Relaxed surfaces of CsMo6Ta9N18 (P-62m)

Miller indices refer to the conventional cell with roughly a = 5.0 Å, c = 18.9 Å. A slab's termination, or an adsorbate's site, needn't be the most stable one. Unless it was free, the lattice is the bulk crystal's, which may come from another functional.

A (0001) slab (2 Cs, 12 Mo, 36 N and 18 Ta atoms), relaxed in r2SCAN+rVV10:
68
Lattice="5.0366 0 0 0 8.7236 0 0 0 35.2783" pbc="T T F"
Cs 5.023 0 8.448
N 1.683 0 10.743
N 4.2 1.455 10.746
N 1.677 2.907 10.741
N 4.197 4.362 10.741
N 1.677 5.816 10.741
N 4.2 7.268 10.746
Mo 0.835 4.362 11.837
Mo 3.361 0 11.902
Mo 0.844 1.449 11.894
Mo 3.353 2.903 11.857
Mo 3.353 5.821 11.857
Mo 0.844 7.274 11.894
N 1.683 0 13.345
N 4.199 1.453 13.343
N 1.678 2.906 13.34
N 4.192 4.362 13.337
N 1.678 5.818 13.34
N 4.199 7.271 13.343
Ta 3.357 2.909 14.744
Ta 0.838 4.362 14.74
Ta 3.357 5.814 14.744
Ta 3.36 0 14.755
Ta 0.841 1.455 14.752
Ta 0.841 7.268 14.752
N 1.68 0 16.203
N 4.198 1.455 16.202
N 1.679 2.909 16.198
N 4.197 4.362 16.196
N 1.679 5.815 16.198
N 4.198 7.269 16.202
Ta 3.358 0 17.644
Ta 0.84 1.454 17.641
Ta 3.358 2.908 17.637
Ta 0.84 4.362 17.635
Ta 3.358 5.816 17.637
Ta 0.84 7.27 17.641
N 1.679 0 19.082
N 4.197 1.453 19.08
N 1.679 2.907 19.077
N 4.198 4.362 19.075
N 1.679 5.816 19.077
N 4.197 7.271 19.08
Ta 3.356 0 20.539
Ta 0.839 1.453 20.534
Ta 3.359 2.907 20.526
Ta 0.842 4.362 20.523
Ta 3.359 5.817 20.526
Ta 0.839 7.271 20.534
N 1.674 0 21.941
N 4.196 1.456 21.938
N 1.681 2.909 21.935
N 4.201 4.362 21.933
N 1.681 5.815 21.935
N 4.196 7.268 21.938
Mo 3.353 0 23.442
Mo 0.835 1.459 23.421
Mo 3.363 2.913 23.384
Mo 0.843 4.362 23.376
Mo 3.363 5.811 23.384
Mo 0.835 7.265 23.421
N 1.679 0 24.538
N 4.195 1.454 24.537
N 1.681 2.906 24.533
N 4.202 4.362 24.535
N 1.681 5.817 24.533
N 4.195 7.269 24.537
Cs 2.504 4.362 26.831

A (11-23) slab (5 Cs, 30 Mo, 90 N and 45 Ta atoms), relaxed in r2SCAN+rVV10 with the first 65 atoms held:
170
Lattice="8.7236 0 0 4.3618 20.3524 0 0 0 28.0017" pbc="T T F"
Ta 2.908 5.658 11.794
Ta 5.816 5.658 11.794
Ta 8.724 5.658 11.794
N 2.908 10.272 11.83
N 5.816 10.272 11.83
N 8.724 10.272 11.83
N 1.454 4.01 12.039
N 4.362 4.01 12.039
N 7.27 4.01 12.039
Mo 5.815 19.723 11.992
Mo 8.724 19.722 11.993
Mo 11.632 19.723 11.992
Cs 8.724 15.678 12.183
N 4.362 18.359 12.353
N 7.268 18.36 12.35
N 10.179 18.36 12.35
N 2.906 12.686 12.794
N 5.817 12.686 12.794
N 8.724 12.685 12.797
Ta 2.908 8.343 12.867
Ta 5.816 8.343 12.867
Ta 8.724 8.343 12.867
Ta 1.454 2.039 13.059
Ta 4.362 2.039 13.059
Ta 7.27 2.039 13.059
N 1.454 6.683 13.107
N 4.362 6.683 13.107
N 7.27 6.683 13.107
N 2.908 0.421 13.316
N 5.816 0.421 13.316
N 8.724 0.421 13.316
Mo 2.909 11.011 13.933
Mo 5.815 11.011 13.933
Mo 8.724 11.011 13.934
Ta 1.454 4.723 14.132
Ta 4.362 4.723 14.132
Ta 7.27 4.723 14.132
N 4.362 9.337 14.168
N 7.27 9.337 14.168
N 10.177 9.337 14.168
Mo 4.362 18.788 14.331
Mo 7.27 18.788 14.33
Mo 10.177 18.788 14.33
N 2.908 3.075 14.377
N 5.816 3.075 14.377
N 8.724 3.075 14.377
Cs 4.362 14.744 14.522
N 5.817 17.425 14.689
N 8.724 17.424 14.691
N 11.63 17.425 14.689
N 4.362 11.75 15.135
N 7.268 11.751 15.132
N 10.179 11.751 15.132
Ta 4.362 7.408 15.205
Ta 7.27 7.408 15.205
Ta 10.177 7.408 15.205
Ta 2.908 1.104 15.397
Ta 5.816 1.104 15.397
Ta 8.724 1.104 15.397
N 2.908 5.748 15.446
N 5.816 5.748 15.446
N 8.724 5.748 15.446
N 5.816 19.839 15.655
N 8.724 19.839 15.654
N 11.632 19.839 15.655
Ta 8.724 9.892 8.264
Ta 2.904 10.05 8.277
Ta 5.82 10.05 8.277
Ta 4.362 3.79 8.449
Ta 1.458 3.772 8.456
Ta 7.265 3.772 8.456
N 7.233 8.515 8.491
N 10.215 8.515 8.491
N 4.362 8.583 8.495
N 8.724 2.349 8.707
N 2.913 2.353 8.713
N 5.811 2.353 8.713
N 4.362 13.818 8.881
Mo 8.724 12.565 9.191
Mo 2.9 12.699 9.239
Mo 5.824 12.699 9.239
Ta 1.462 6.587 9.379
Ta 4.362 6.616 9.38
Ta 7.262 6.587 9.379
N 7.321 11.026 9.478
N 10.127 11.026 9.478
N 4.362 11.142 9.509
Mo 2.908 0.383 9.708
Mo 5.816 0.383 9.708
Mo 8.724 0.395 9.706
N 8.724 4.95 9.65
N 2.913 4.958 9.657
N 5.811 4.958 9.657
N 5.808 19.457 9.875
N 8.724 19.469 9.865
N 11.639 19.457 9.875
Cs 4.362 16.658 9.961
N 7.28 13.49 10.216
N 10.167 13.49 10.216
Ta 7.267 9.217 10.548
Ta 10.18 9.217 10.548
Ta 4.362 9.255 10.538
Ta 2.909 3.006 10.748
Ta 5.815 3.006 10.748
Ta 8.724 3.006 10.748
N 2.915 7.574 10.755
N 5.809 7.574 10.755
N 8.724 7.566 10.754
N 1.454 1.381 11.02
N 4.362 1.379 11.021
N 7.27 1.381 11.02
Mo 7.269 11.887 11.576
Mo 10.178 11.887 11.576
Mo 4.362 11.902 11.661
Mo 4.362 10.088 16.224
Mo 7.268 10.045 16.252
Mo 10.179 10.045 16.252
N 2.911 8.383 16.445
N 5.812 8.383 16.445
Ta 2.908 3.8 16.457
Ta 5.816 3.8 16.457
Ta 8.724 3.796 16.456
N 8.724 8.388 16.465
Mo 5.816 17.926 16.626
Mo 8.724 17.92 16.61
Mo 11.632 17.926 16.626
N 1.455 2.145 16.707
N 4.362 2.145 16.707
N 7.269 2.145 16.707
Cs 8.724 13.745 16.822
N 7.24 16.492 17.12
N 10.207 16.492 17.12
N 4.362 16.485 17.186
N 2.953 10.734 17.532
N 5.771 10.734 17.532
N 8.724 10.744 17.505
Ta 2.917 6.49 17.635
Ta 5.807 6.49 17.635
Ta 8.724 6.456 17.615
Ta 1.456 0.204 17.813
Ta 4.362 0.196 17.813
Ta 7.268 0.204 17.813
N 1.456 4.744 17.783
N 4.362 4.74 17.776
N 7.267 4.744 17.783
N 4.362 18.946 17.941
N 7.276 18.935 17.927
N 10.172 18.935 17.927
N 7.29 7.472 18.649
N 10.158 7.472 18.649
Mo 8.724 9.126 18.629
N 4.362 7.412 18.705
Ta 1.453 2.876 18.756
Ta 4.362 2.876 18.753
Ta 7.27 2.876 18.756
Mo 2.866 9.235 18.794
Mo 5.857 9.235 18.794
N 2.907 1.313 18.871
N 5.817 1.313 18.871
N 8.724 1.313 18.866
Mo 7.292 17.106 18.901
Mo 10.155 17.106 18.901
Mo 4.362 17.163 18.944
Cs 4.362 12.881 19.199
N 8.724 16.174 19.608
N 7.261 9.804 19.765
N 10.186 9.804 19.765
N 4.362 9.865 19.765
N 5.821 16.539 19.888
N 11.626 16.539 19.888

A (11-21) slab (5 Cs, 30 Mo, 90 N and 45 Ta atoms), relaxed in r2SCAN+rVV10 with the first 61 atoms held:
170
Lattice="8.7236 0 0 4.3618 19.0653 0 0 0 28.8717" pbc="T T F"
Mo 4.362 14.304 12.21
Mo 7.27 14.305 12.209
Mo 10.177 14.305 12.209
N 2.908 9.906 12.47
N 5.816 9.906 12.47
N 8.724 9.906 12.47
N 5.816 12.739 12.848
N 8.724 12.739 12.848
N 11.632 12.739 12.848
Mo 2.909 2.543 13.182
Mo 5.815 2.543 13.182
Mo 8.724 2.543 13.184
N 5.817 15.316 13.19
N 8.724 15.316 13.193
N 11.63 15.316 13.19
Ta 2.908 5.392 13.562
Ta 5.816 5.392 13.562
Ta 8.724 5.392 13.563
N 1.456 1.31 13.865
N 4.362 1.31 13.867
N 7.268 1.31 13.865
Ta 2.908 8.258 13.944
Ta 5.816 8.258 13.944
Ta 8.724 8.258 13.944
N 1.454 3.887 14.209
N 4.362 3.887 14.209
N 7.27 3.887 14.209
Ta 2.908 11.123 14.326
Ta 5.816 11.123 14.326
Ta 8.724 11.123 14.326
Cs 4.362 17.735 14.36
N 4.362 6.72 14.586
N 7.27 6.72 14.586
N 10.178 6.72 14.586
Mo 5.815 13.972 14.705
Mo 8.724 13.972 14.707
Mo 11.632 13.972 14.705
N 4.362 9.574 14.967
N 7.27 9.574 14.967
N 10.178 9.574 14.967
N 4.362 12.407 15.344
N 7.27 12.407 15.344
N 10.177 12.407 15.344
Mo 1.453 2.211 15.679
Mo 4.362 2.21 15.68
Mo 7.27 2.211 15.679
N 4.362 14.983 15.689
N 7.268 14.983 15.687
N 10.179 14.983 15.687
Ta 1.454 5.059 16.059
Ta 4.362 5.059 16.059
Ta 7.27 5.059 16.059
N 2.906 0.978 16.361
N 5.817 0.978 16.361
N 8.724 0.977 16.363
Ta 4.362 7.925 16.441
Ta 7.27 7.925 16.441
Ta 10.178 7.925 16.441
N 2.908 3.554 16.705
N 5.816 3.554 16.705
N 8.724 3.554 16.705
N 4.361 2.463 7.444
Mo 2.916 3.298 8.249
Mo 5.806 3.298 8.248
Mo 8.724 3.449 8.278
Ta 2.891 6.058 8.558
Ta 5.833 6.059 8.558
Ta 8.724 6.129 8.573
N 1.452 2.172 8.704
N 7.272 2.173 8.703
Ta 2.898 8.952 8.916
Ta 5.826 8.952 8.916
Ta 8.724 8.957 8.907
N 4.362 15.567 9.121
N 4.362 4.587 9.233
N 1.421 4.674 9.3
N 7.303 4.674 9.3
Ta 2.888 11.832 9.335
Ta 5.836 11.832 9.335
Ta 8.724 11.773 9.331
Cs 4.36 18.582 9.33
N 4.362 7.409 9.556
N 7.265 7.421 9.584
N 10.182 7.421 9.584
Mo 8.724 14.445 9.753
Mo 5.82 14.584 9.759
Mo 11.628 14.584 9.759
N 4.362 10.264 9.944
N 7.265 10.252 9.969
N 10.183 10.252 9.969
N 7.302 12.994 10.417
N 10.145 12.994 10.417
N 4.362 13.074 10.362
N 7.259 15.575 10.521
N 10.188 15.575 10.521
Mo 4.362 2.913 10.737
Mo 1.458 2.951 10.687
Mo 7.265 2.952 10.687
Ta 4.362 5.764 11.044
Ta 1.452 5.781 11.075
Ta 7.272 5.781 11.075
N 2.933 1.687 11.321
N 5.791 1.687 11.321
N 8.723 1.697 11.319
Ta 4.362 8.61 11.415
Ta 7.266 8.61 11.425
Ta 10.181 8.61 11.425
N 2.909 4.247 11.72
N 5.815 4.247 11.72
N 8.724 4.243 11.722
Ta 7.273 11.439 11.833
Ta 10.175 11.439 11.833
Ta 4.362 11.456 11.806
Cs 8.723 18.072 11.971
N 2.915 7.076 12.081
N 5.809 7.076 12.081
N 8.724 7.08 12.087
Ta 4.362 10.773 16.795
Ta 7.269 10.773 16.795
Ta 10.178 10.773 16.795
Cs 8.724 17.419 16.954
N 2.908 6.396 17.079
N 5.815 6.396 17.079
N 8.724 6.398 17.08
Mo 4.362 13.625 17.153
Mo 7.269 13.623 17.156
Mo 10.178 13.623 17.156
N 2.908 9.244 17.449
N 5.815 9.244 17.449
N 8.724 9.244 17.449
N 2.909 12.035 17.691
N 5.815 12.035 17.691
N 8.724 12.027 17.688
Mo 2.883 1.82 18.232
Mo 5.84 1.82 18.232
Mo 8.724 1.891 18.202
N 5.819 14.473 18.394
N 8.724 14.472 18.389
N 11.628 14.473 18.394
Ta 2.911 4.747 18.638
Ta 5.812 4.747 18.638
Ta 8.724 4.766 18.634
N 1.457 0.77 18.811
N 4.362 0.777 18.787
N 7.266 0.77 18.811
N 1.439 3.316 19.035
N 7.284 3.316 19.035
Ta 2.908 7.627 19.011
Ta 5.815 7.627 19.011
Ta 8.724 7.633 19.015
N 4.362 3.333 19.072
Ta 2.907 10.508 19.345
Ta 5.816 10.508 19.345
Ta 8.724 10.519 19.349
N 1.456 6.126 19.421
N 4.362 6.126 19.415
N 7.268 6.126 19.421
Cs 4.362 17.2 19.557
N 4.362 9.008 19.78
N 7.271 9.014 19.78
N 10.177 9.014 19.78
Mo 5.817 13.432 20.012
Mo 11.631 13.432 20.012
Mo 8.724 13.481 20.038
N 4.362 11.823 20.134
N 7.266 11.832 20.136
N 10.181 11.832 20.136
N 4.362 14.286 20.838
N 7.262 14.304 20.837
N 10.186 14.304 20.837

A (11-20) slab (5 Cs, 30 Mo, 90 N and 45 Ta atoms), relaxed in r2SCAN+rVV10 with the first 50 atoms held:
170
Lattice="8.7236 0 0 0 18.8983 0 0 0 28.1325" pbc="T T F"
Cs 4.362 0 12.388
Mo 0 3.684 13.228
Mo 2.909 3.684 13.227
Mo 5.815 3.684 13.227
Ta 0 6.558 13.227
Ta 2.908 6.558 13.227
Ta 5.816 6.558 13.227
Ta 0 9.449 13.227
Ta 2.908 9.449 13.227
Ta 5.816 9.449 13.227
Ta 0 12.34 13.227
Ta 2.908 12.34 13.227
Ta 5.816 12.34 13.227
Mo 0 15.214 13.228
Mo 2.909 15.214 13.227
Mo 5.815 15.214 13.227
N 1.456 2.552 14.066
N 4.362 2.552 14.068
N 7.268 2.552 14.066
N 1.454 5.151 14.067
N 4.362 5.151 14.066
N 7.27 5.151 14.067
N 1.454 8.01 14.066
N 4.362 8.01 14.066
N 7.27 8.01 14.066
N 1.454 10.889 14.066
N 4.362 10.889 14.066
N 7.27 10.889 14.066
N 1.454 13.747 14.067
N 4.362 13.747 14.066
N 7.27 13.747 14.067
N 1.456 16.346 14.066
N 4.362 16.346 14.068
N 7.268 16.346 14.066
Cs 0 0 14.906
Mo 1.453 3.684 15.745
Mo 4.362 3.684 15.746
Mo 7.27 3.684 15.745
Ta 1.454 6.558 15.745
Ta 4.362 6.558 15.745
Ta 7.27 6.558 15.745
Ta 1.454 9.449 15.745
Ta 4.362 9.449 15.745
Ta 7.27 9.449 15.745
Ta 1.454 12.34 15.745
Ta 4.362 12.34 15.745
Ta 7.27 12.34 15.745
Mo 1.453 15.214 15.745
Mo 4.362 15.214 15.746
Mo 7.27 15.214 15.745
N 4.362 2.805 7.598
N 4.362 16.094 7.598
Ta 0 9.449 8.142
Ta 2.89 6.532 8.182
Ta 5.833 6.532 8.182
Ta 0 6.602 8.187
Ta 2.899 9.449 8.151
Ta 5.825 9.449 8.151
Ta 0 12.296 8.187
Ta 2.89 12.367 8.182
Ta 5.833 12.367 8.182
Mo 2.91 3.749 8.25
Mo 5.814 3.749 8.25
Mo 0 3.908 8.257
Mo 0 14.99 8.257
Mo 2.91 15.149 8.25
Mo 5.814 15.149 8.25
N 1.451 2.697 8.859
N 7.273 2.697 8.859
N 1.451 16.201 8.859
N 7.273 16.201 8.859
N 4.362 5.165 9.049
N 1.46 8.022 9.016
N 4.362 8.006 8.99
N 7.264 8.022 9.016
N 1.46 10.876 9.016
N 4.362 10.892 8.99
N 7.264 10.876 9.016
N 4.362 13.734 9.049
N 1.422 5.259 9.105
N 7.302 5.259 9.105
N 1.422 13.639 9.105
N 7.302 13.639 9.105
Cs 0 0 9.802
Mo 1.454 3.739 10.708
Mo 7.269 3.739 10.708
Ta 1.452 6.599 10.712
Ta 4.362 6.579 10.683
Ta 7.272 6.599 10.712
Ta 1.458 9.449 10.681
Ta 4.362 9.449 10.67
Ta 7.265 9.449 10.681
Ta 1.452 12.299 10.712
Ta 4.362 12.319 10.683
Ta 7.272 12.299 10.712
Mo 1.454 15.159 10.708
Mo 7.269 15.159 10.708
Mo 4.362 3.713 10.765
Mo 4.362 15.186 10.765
N 0 2.581 11.499
N 2.933 2.579 11.5
N 5.79 2.579 11.5
N 0 8.024 11.543
N 2.914 8.021 11.535
N 5.809 8.021 11.535
N 0 10.874 11.543
N 2.914 10.877 11.535
N 5.809 10.877 11.535
N 0 16.317 11.499
N 2.933 16.319 11.5
N 5.79 16.319 11.5
N 0 5.162 11.561
N 2.907 5.167 11.557
N 5.817 5.167 11.557
N 0 13.736 11.561
N 2.907 13.732 11.557
N 5.817 13.732 11.557
N 0 5.155 16.53
N 2.911 5.2 16.497
N 5.813 5.2 16.497
N 0 13.743 16.53
N 2.911 13.698 16.497
N 5.813 13.698 16.497
N 0 8.013 16.584
N 2.906 8.011 16.576
N 5.818 8.011 16.576
N 0 10.885 16.584
N 2.906 10.887 16.576
N 5.818 10.887 16.576
N 0 2.622 16.74
N 0 16.276 16.74
N 2.947 2.668 16.798
N 5.777 2.668 16.798
N 2.947 16.231 16.798
N 5.777 16.231 16.798
Cs 4.362 0 17.443
Ta 2.922 6.532 18.312
Ta 5.801 6.532 18.312
Ta 0 6.589 18.326
Ta 0 9.449 18.339
Ta 2.91 9.449 18.334
Ta 5.813 9.449 18.334
Ta 0 12.309 18.326
Ta 2.922 12.366 18.312
Ta 5.801 12.366 18.312
Mo 0 3.736 18.364
Mo 0 15.163 18.364
Mo 2.869 3.5 18.558
Mo 5.855 3.5 18.558
Mo 2.869 15.398 18.558
Mo 5.855 15.398 18.558
N 1.427 5.15 18.895
N 7.296 5.15 18.895
N 1.461 7.998 18.935
N 4.362 8.002 18.916
N 7.263 7.998 18.935
N 1.461 10.9 18.935
N 4.362 10.896 18.916
N 7.263 10.9 18.935
N 1.427 13.748 18.895
N 7.296 13.748 18.895
N 4.362 5.194 18.976
N 4.362 13.704 18.976
N 1.443 2.616 19.214
N 7.281 2.616 19.214
N 1.443 16.282 19.214
N 7.281 16.282 19.214
N 4.362 2.583 19.255
N 4.362 16.315 19.255
Cs 0 0 19.971

A (11-23) slab (5 Cs, 30 Mo, 90 N and 45 Ta atoms), relaxed in r2SCAN+rVV10 with the first 68 atoms held:
170
Lattice="8.7236 0 0 4.3618 20.3524 0 0 0 27.6308" pbc="T T F"
Mo 4.362 11.945 11.669
Mo 7.27 11.946 11.667
Mo 10.177 11.946 11.667
Ta 2.908 5.658 11.866
Ta 5.816 5.658 11.866
Ta 8.724 5.658 11.866
N 2.908 10.272 11.903
N 5.816 10.272 11.903
N 8.724 10.272 11.903
N 1.454 4.01 12.111
N 4.362 4.01 12.111
N 7.27 4.01 12.111
Mo 5.815 19.723 12.064
Mo 8.724 19.722 12.066
Mo 11.632 19.723 12.064
Cs 8.724 15.678 12.256
N 4.362 18.359 12.426
N 7.268 18.36 12.423
N 10.179 18.36 12.423
Ta 2.908 8.343 12.939
Ta 5.816 8.343 12.939
Ta 8.724 8.343 12.94
N 2.906 12.686 12.867
N 5.817 12.686 12.867
N 8.724 12.685 12.869
Ta 1.454 2.039 13.131
Ta 4.362 2.039 13.132
Ta 7.27 2.039 13.131
N 1.454 6.683 13.18
N 4.362 6.683 13.18
N 7.27 6.683 13.18
N 2.908 0.421 13.389
N 5.816 0.421 13.389
N 8.724 0.421 13.389
Mo 2.909 11.011 14.006
Mo 5.815 11.011 14.006
Mo 8.724 11.011 14.007
Ta 1.454 4.723 14.205
Ta 4.362 4.723 14.205
Ta 7.27 4.723 14.205
N 4.362 9.337 14.241
N 7.27 9.337 14.241
N 10.177 9.337 14.241
N 2.908 3.075 14.45
N 5.816 3.075 14.45
N 8.724 3.075 14.45
Mo 4.362 18.788 14.404
Mo 7.27 18.788 14.403
Mo 10.177 18.788 14.403
Cs 4.362 14.744 14.594
N 5.817 17.425 14.761
N 8.724 17.424 14.764
N 11.63 17.425 14.761
N 4.362 11.75 15.208
N 7.268 11.751 15.205
N 10.179 11.751 15.205
Ta 4.362 7.408 15.278
Ta 7.27 7.408 15.278
Ta 10.177 7.408 15.278
Ta 2.908 1.104 15.47
Ta 5.816 1.104 15.47
Ta 8.724 1.104 15.47
N 2.908 5.748 15.518
N 5.816 5.748 15.518
N 8.724 5.748 15.518
N 5.816 19.839 15.727
N 8.724 19.839 15.727
N 11.632 19.839 15.727
N 8.724 13.732 7.58
N 5.8 13.812 7.651
N 11.647 13.812 7.651
Ta 2.906 9.668 7.961
Ta 5.817 9.668 7.961
Ta 8.724 9.665 7.957
N 4.362 11.076 8.093
N 7.266 11.078 8.071
N 10.181 11.078 8.071
Ta 1.457 3.753 8.536
Ta 4.362 3.754 8.533
Ta 7.266 3.753 8.536
N 4.362 8.363 8.528
N 7.271 8.363 8.529
N 10.176 8.363 8.529
Mo 8.724 12.531 8.699
Mo 2.901 12.553 8.712
Mo 5.822 12.553 8.712
N 2.91 2.321 8.795
N 5.813 2.321 8.795
N 8.724 2.324 8.792
Ta 1.455 6.529 9.475
Ta 4.362 6.531 9.473
Ta 7.269 6.529 9.475
Cs 4.362 16.372 9.611
Mo 2.909 0.369 9.778
Mo 5.815 0.369 9.778
Mo 8.724 0.375 9.774
N 2.908 4.919 9.76
N 5.816 4.919 9.76
N 8.724 4.92 9.758
N 5.809 19.454 9.928
N 8.724 19.463 9.938
N 11.638 19.454 9.928
N 4.362 12.986 10.108
N 7.269 12.983 10.116
N 10.178 12.983 10.116
Ta 4.362 9.272 10.54
Ta 7.269 9.273 10.541
Ta 10.178 9.273 10.541
Ta 2.908 2.991 10.827
Ta 5.815 2.991 10.827
Ta 8.724 2.992 10.827
N 2.908 7.599 10.826
N 5.815 7.599 10.826
N 8.724 7.599 10.826
N 1.454 1.371 11.099
N 4.362 1.37 11.101
N 7.27 1.371 11.099
Mo 4.362 10.031 16.302
Mo 7.269 10.039 16.304
Mo 10.179 10.039 16.304
Ta 2.909 3.782 16.519
Ta 5.815 3.782 16.519
Ta 8.724 3.783 16.519
N 2.908 8.366 16.551
N 5.816 8.366 16.551
N 8.724 8.365 16.551
Mo 5.804 17.915 16.708
Mo 8.724 17.908 16.674
Mo 11.644 17.915 16.708
N 1.455 2.142 16.782
N 4.362 2.139 16.785
N 7.268 2.142 16.782
Cs 8.724 13.803 16.82
N 7.212 16.47 17.17
N 10.235 16.47 17.17
N 4.362 16.524 17.339
N 2.91 10.746 17.599
N 5.814 10.746 17.599
N 8.724 10.743 17.599
Ta 2.909 6.401 17.691
Ta 5.815 6.401 17.691
Ta 8.724 6.403 17.691
N 1.454 4.748 17.834
N 4.362 4.746 17.835
N 7.269 4.748 17.834
Ta 1.46 0.204 17.884
Ta 4.362 0.178 17.886
Ta 7.264 0.204 17.884
N 7.282 18.914 17.991
N 10.166 18.914 17.991
N 4.362 18.983 18.016
Cs 4.362 13.338 18.176
Mo 2.908 9.065 18.497
Mo 5.815 9.065 18.497
Mo 8.724 9.073 18.496
N 4.362 7.544 18.72
N 7.27 7.549 18.717
N 10.178 7.549 18.717
Ta 1.455 2.871 18.838
Ta 4.362 2.858 18.838
Ta 7.269 2.871 18.838
N 2.909 1.309 18.949
N 5.815 1.309 18.949
N 8.724 1.319 18.938
Mo 7.345 17.054 18.954
Mo 10.102 17.054 18.954
Mo 4.362 17.3 19.13
N 8.724 15.963 19.56
N 5.848 16.846 20.092
N 11.599 16.846 20.092

A (11-22) slab (5 Cs, 30 Mo, 90 N and 45 Ta atoms), relaxed in r2SCAN+rVV10 with the first 74 atoms held:
170
Lattice="8.7236 0 0 0 19.5579 0 0 0 30.1875" pbc="T T F"
N 0 6.01 12.549
N 2.908 6.01 12.549
N 5.816 6.01 12.549
Ta 1.454 10.411 12.853
Ta 4.362 10.411 12.853
Ta 7.27 10.411 12.853
Mo 0 1.398 13.058
Mo 2.909 1.398 13.057
Mo 5.815 1.398 13.057
N 0 8.792 13.29
N 2.908 8.792 13.29
N 5.816 8.792 13.29
N 1.456 0.088 13.576
N 4.362 0.088 13.578
N 7.268 0.088 13.576
Mo 1.453 13.188 13.593
Mo 4.362 13.187 13.594
Mo 7.27 13.188 13.593
Cs 0 16.964 13.731
Ta 0 4.175 13.797
Ta 2.908 4.175 13.797
Ta 5.816 4.175 13.797
N 0 11.554 14.026
N 2.908 11.554 14.026
N 5.816 11.554 14.026
N 1.454 2.6 14.246
N 4.362 2.6 14.246
N 7.27 2.6 14.246
Ta 0 6.969 14.542
Ta 2.908 6.969 14.542
Ta 5.816 6.969 14.542
N 0 14.065 14.697
N 2.906 14.066 14.695
N 5.817 14.066 14.695
N 1.454 5.362 14.982
N 4.362 5.362 14.982
N 7.27 5.362 14.982
Ta 0 9.762 15.286
Ta 2.908 9.762 15.286
Ta 5.816 9.762 15.286
Mo 1.453 0.75 15.49
Mo 4.362 0.75 15.491
Mo 7.27 0.75 15.49
N 1.454 8.143 15.724
N 4.362 8.143 15.724
N 7.27 8.143 15.724
Mo 0 12.539 16.027
Mo 2.909 12.539 16.026
Mo 5.815 12.539 16.026
N 0 18.997 16.012
N 2.906 18.998 16.009
N 5.817 18.998 16.009
Ta 1.454 3.527 16.23
Ta 4.362 3.526 16.231
Ta 7.27 3.527 16.23
Cs 4.362 16.315 16.164
N 1.454 10.905 16.46
N 4.362 10.905 16.459
N 7.27 10.905 16.46
N 0 1.951 16.679
N 2.908 1.951 16.68
N 5.816 1.951 16.68
Ta 1.454 6.32 16.975
Ta 4.362 6.32 16.975
Ta 7.27 6.32 16.975
N 1.456 13.417 17.128
N 4.362 13.416 17.131
N 7.268 13.417 17.128
N 0 4.713 17.415
N 2.908 4.713 17.416
N 5.816 4.713 17.416
Ta 1.454 9.114 17.72
Ta 4.362 9.114 17.72
Ta 7.27 9.114 17.72
N 4.362 2.027 7.375
Mo 2.907 2.765 8.262
Mo 5.817 2.765 8.262
Mo 0 2.918 8.303
N 1.447 1.576 8.59
N 7.277 1.576 8.59
Ta 0 5.543 8.948
Ta 2.893 5.473 8.921
Ta 5.831 5.473 8.921
Cs 0 18.486 8.89
N 4.362 3.916 9.398
N 1.421 3.998 9.47
N 7.303 3.998 9.47
Ta 0 8.302 9.638
Ta 2.898 8.293 9.649
Ta 5.825 8.293 9.649
N 1.458 6.689 10.117
N 4.362 6.679 10.087
N 7.265 6.689 10.117
Ta 0 11.044 10.414
Ta 2.896 11.096 10.43
Ta 5.828 11.096 10.43
Mo 1.458 2.113 10.632
Mo 7.265 2.113 10.632
N 4.362 14.808 10.599
Mo 4.362 2.066 10.68
N 4.362 9.463 10.841
N 1.461 9.455 10.857
N 7.263 9.455 10.857
N 0 0.778 11.105
N 2.936 0.77 11.104
N 5.788 0.77 11.104
Mo 0 13.647 11.173
Mo 2.915 13.768 11.186
Mo 5.809 13.768 11.186
Ta 4.362 4.855 11.346
Ta 1.451 4.867 11.378
Ta 7.272 4.867 11.378
N 1.422 12.124 11.641
N 7.301 12.124 11.641
N 4.362 12.2 11.614
Cs 4.362 17.675 11.56
N 0 3.259 11.824
N 2.909 3.265 11.823
N 5.815 3.265 11.823
Ta 1.457 7.636 12.091
Ta 4.362 7.633 12.082
Ta 7.267 7.636 12.091
N 1.47 14.667 12.064
N 7.254 14.667 12.064
Mo 2.891 0.046 17.97
Mo 5.833 0.046 17.97
Mo 0 0.093 17.956
N 2.908 7.502 18.149
N 5.816 7.502 18.149
N 0 7.502 18.151
Mo 1.457 11.895 18.422
Mo 4.362 11.902 18.422
Mo 7.266 11.895 18.422
N 1.453 18.484 18.414
N 4.362 18.49 18.387
N 7.27 18.484 18.414
N 0 10.242 18.749
N 2.909 10.238 18.744
N 5.815 10.238 18.744
Ta 0 2.905 18.752
Ta 2.91 2.893 18.753
Ta 5.814 2.893 18.753
Cs 0 15.732 18.903
N 1.444 1.422 18.966
N 4.362 1.429 18.991
N 7.279 1.422 18.966
Ta 0 5.707 19.495
Ta 2.908 5.706 19.493
Ta 5.815 5.706 19.493
N 1.455 4.16 19.703
N 4.362 4.161 19.7
N 7.268 4.16 19.703
N 2.903 12.544 19.769
N 5.821 12.544 19.769
N 0 12.572 19.756
Ta 0 8.524 20.211
Ta 2.908 8.526 20.205
Ta 5.816 8.526 20.205
N 1.454 6.978 20.434
N 4.362 6.977 20.434
N 7.27 6.978 20.434
N 1.454 9.727 21.153
N 4.362 9.727 21.152
N 7.27 9.727 21.153
Mo 0 11.37 21.264
Mo 2.908 11.358 21.273
Mo 5.815 11.358 21.273
N 1.447 12.085 22.18
N 4.362 12.082 22.183
N 7.277 12.085 22.18
